Relaxed crystal structures

Co2GaTaS6 (P-3m1), relaxed in r2SCAN+rVV10:
{"group": "P-3m1", "cell": {"a": 3.352, "c": 17.135}, "sites": [["Co", "2d", "1/3", "2/3", 0.1724], ["Ga", "1a", 0, 0, 0], ["Ta", "1b", 0, 0, 0.5], ["S", "2c", 0, 0, 0.2378], ["S", "2d", "1/3", "2/3", 0.5891], ["S", "2d", "1/3", "2/3", 0.9072]]}

Co2GaTaS6 (I41/amd), relaxed in r2SCAN+rVV10:
{"group": "I4_1/amd", "origin": 2, "cell": {"a": 7.016, "c": 28.283}, "sites": [["Ga", "8e", 0, 0.25, 0.1979], ["Ta", "8c", 0, 0, 0], ["Co", "16h", 0, -0.0043, 0.3312], ["S", "16h", 0, -0.0022, 0.2505], ["S", "16h", 0, 0.0277, 0.0848], ["S", "16h", 0, 0.034, 0.411]]}

Co2GaTaS6 (R3m), relaxed in r2SCAN+rVV10:
{"group": "R3m", "cell": {"a": 6.739, "c": 51.146}, "sites": [["Co", "3a", 0, 0, 0], ["Co", "3a", 0, 0, 0.7785], ["Co", "9b", 0.8353, 0.1647, 0.054], ["Co", "9b", 0.1656, 0.8344, 0.9462], ["Ga", "3a", 0, 0, 0.3471], ["Ga", "3a", 0, 0, 0.6526], ["Ga", "3a", 0, 0, 0.4258], ["Ga", "3a", 0, 0, 0.5796], ["Ta", "3a", 0, 0, 0.8341], ["Ta", "9b", 0.16, 0.84, 0.1675], ["S", "3a", 0, 0, 0.6978], ["S", "3a", 0, 0, 0.3024], ["S", "3a", 0, 0, 0.0769], ["S", "3a", 0, 0, 0.9234], ["S", "3a", 0, 0, 0.4717], ["S", "3a", 0, 0, 0.5302], ["S", "9b", 0.1475, 0.8525, 0.0288], ["S", "9b", 0.8526, 0.1474, 0.9714], ["S", "9b", 0.5179, 0.4821, 0.0795], ["S", "9b", 0.4801, 0.5199, 0.9206], ["S", "9b", 0.8341, 0.1659, 0.1369], ["S", "9b", 0.8321, 0.1679, 0.1977]]}

Co2GaTaS6 (P3m1), relaxed in r2SCAN+rVV10:
{"group": "P3m1", "cell": {"a": 6.848, "c": 16.784}, "sites": [["Co", "1a", 0, 0, 0], ["Co", "3d", 0.8364, 0.1636, 0.1653], ["Co", "1b", "1/3", "2/3", 0.6804], ["Co", "3d", 0.1712, 0.8288, 0.8377], ["Ta", "1c", "2/3", "1/3", 0.3509], ["Ta", "3d", 0.527, 0.473, 0.5009], ["Ga", "1b", "1/3", "2/3", 0.0445], ["Ga", "1b", "1/3", "2/3", 0.2905], ["Ga", "1a", 0, 0, 0.6368], ["Ga", "1c", "2/3", "1/3", 0.96], ["S", "1c", "2/3", "1/3", 0.0974], ["S", "3d", 0.1468, 0.8532, 0.0873], ["S", "1a", 0, 0, 0.233], ["S", "3d", 0.5137, 0.4863, 0.2424], ["S", "1b", "1/3", "2/3", 0.4274], ["S", "3d", 0.8461, 0.1539, 0.4151], ["S", "1c", "2/3", "1/3", 0.6051], ["S", "3d", 0.1804, 0.8196, 0.5901], ["S", "1a", 0, 0, 0.7719], ["S", "3d", 0.4785, 0.5215, 0.762], ["S", "1b", "1/3", "2/3", 0.9048], ["S", "3d", 0.8502, 0.1498, 0.9149]]}

Co2GaTaS6 (I-4m2), relaxed in r2SCAN+rVV10:
{"group": "I-4m2", "cell": {"a": 6.897, "c": 28.671}, "sites": [["Ta", "8i", 0.2117, 0, 0.037], ["Co", "8i", 0.2411, 0, 0.3713], ["Co", "8i", 0.2465, 0, 0.709], ["Ga", "2b", 0, 0, 0.5], ["Ga", "4e", 0, 0, 0.1692], ["Ga", "2d", 0, 0.5, 0.75], ["S", "8i", 0.2729, 0, 0.9537], ["S", "8i", 0.2783, 0, 0.125], ["S", "8i", 0.2639, 0, 0.4522], ["S", "8i", 0.2134, 0, 0.6318], ["S", "8i", 0.2174, 0, 0.2941], ["S", "8i", 0.2817, 0, 0.7881]]}

Co2GaTaS6 (P63/mmc), relaxed in r2SCAN+rVV10:
{"group": "P6_3/mmc", "cell": {"a": 6.771, "c": 33.703}, "sites": [["Co", "12k", 0.836, 0.672, 0.0775], ["Co", "4f", "2/3", "1/3", 0.1648], ["Ga", "4f", "1/3", "2/3", 0.0271], ["Ga", "4f", "1/3", "2/3", 0.1341], ["Ta", "2d", "2/3", "1/3", 0.25], ["Ta", "6h", 0.1637, 0.3274, 0.25], ["S", "4f", "2/3", "1/3", 0.0434], ["S", "12k", 0.1477, 0.2954, 0.0407], ["S", "4e", 0, 0, 0.1123], ["S", "12k", 0.5181, 0.0362, 0.1165], ["S", "4f", "1/3", "2/3", 0.205], ["S", "12k", 0.8342, 0.6684, 0.2041]]}

Co2GaTaS6 (R-3m), relaxed in r2SCAN+rVV10:
{"group": "R-3m", "cell": {"a": 6.738, "c": 102.014}, "sites": [["Co", "3a", 0, 0, 0], ["Co", "3b", 0, 0, 0.5], ["Co", "6c", 0, 0, 0.7214], ["Co", "18h", 0.8331, 0.1669, 0.0274], ["Co", "18h", 0.5009, 0.4991, 0.0817], ["Ga", "6c", 0, 0, 0.34], ["Ga", "6c", 0, 0, 0.3815], ["Ga", "6c", 0, 0, 0.0615], ["Ga", "6c", 0, 0, 0.0984], ["Ta", "6c", 0, 0, 0.4706], ["Ta", "18h", 0.8293, 0.1707, 0.1375], ["S", "6c", 0, 0, 0.6826], ["S", "6c", 0, 0, 0.0388], ["S", "6c", 0, 0, 0.4038], ["S", "6c", 0, 0, 0.7598], ["S", "6c", 0, 0, 0.1225], ["S", "6c", 0, 0, 0.152], ["S", "18h", 0.149, 0.851, 0.0144], ["S", "18h", 0.5179, 0.4821, 0.0404], ["S", "18h", 0.8141, 0.1859, 0.0691], ["S", "18h", 0.1865, 0.8135, 0.0945], ["S", "18h", 0.4999, 0.5001, 0.1224], ["S", "18h", 0.4994, 0.5006, 0.1527]]}

Co2GaTaS6 (P21/m), relaxed in r2SCAN+rVV10:
{"group": "P2_1/m", "cell": {"a": 5.827, "b": 3.341, "c": 17.712, "beta": 97.82}, "sites": [["Co", "2e", 0.0312, 0.25, 0.0804], ["Co", "2e", 0.0985, 0.25, 0.7329], ["Ga", "2e", 0.4633, 0.25, 0.5708], ["Ta", "2e", 0.2359, 0.25, 0.2335], ["S", "2e", 0.0473, 0.25, 0.3443], ["S", "2e", 0.1842, 0.25, 0.9734], ["S", "2e", 0.4738, 0.25, 0.699], ["S", "2e", 0.7047, 0.25, 0.8682], ["S", "2e", 0.7511, 0.25, 0.4904], ["S", "2e", 0.8241, 0.25, 0.1829]]}
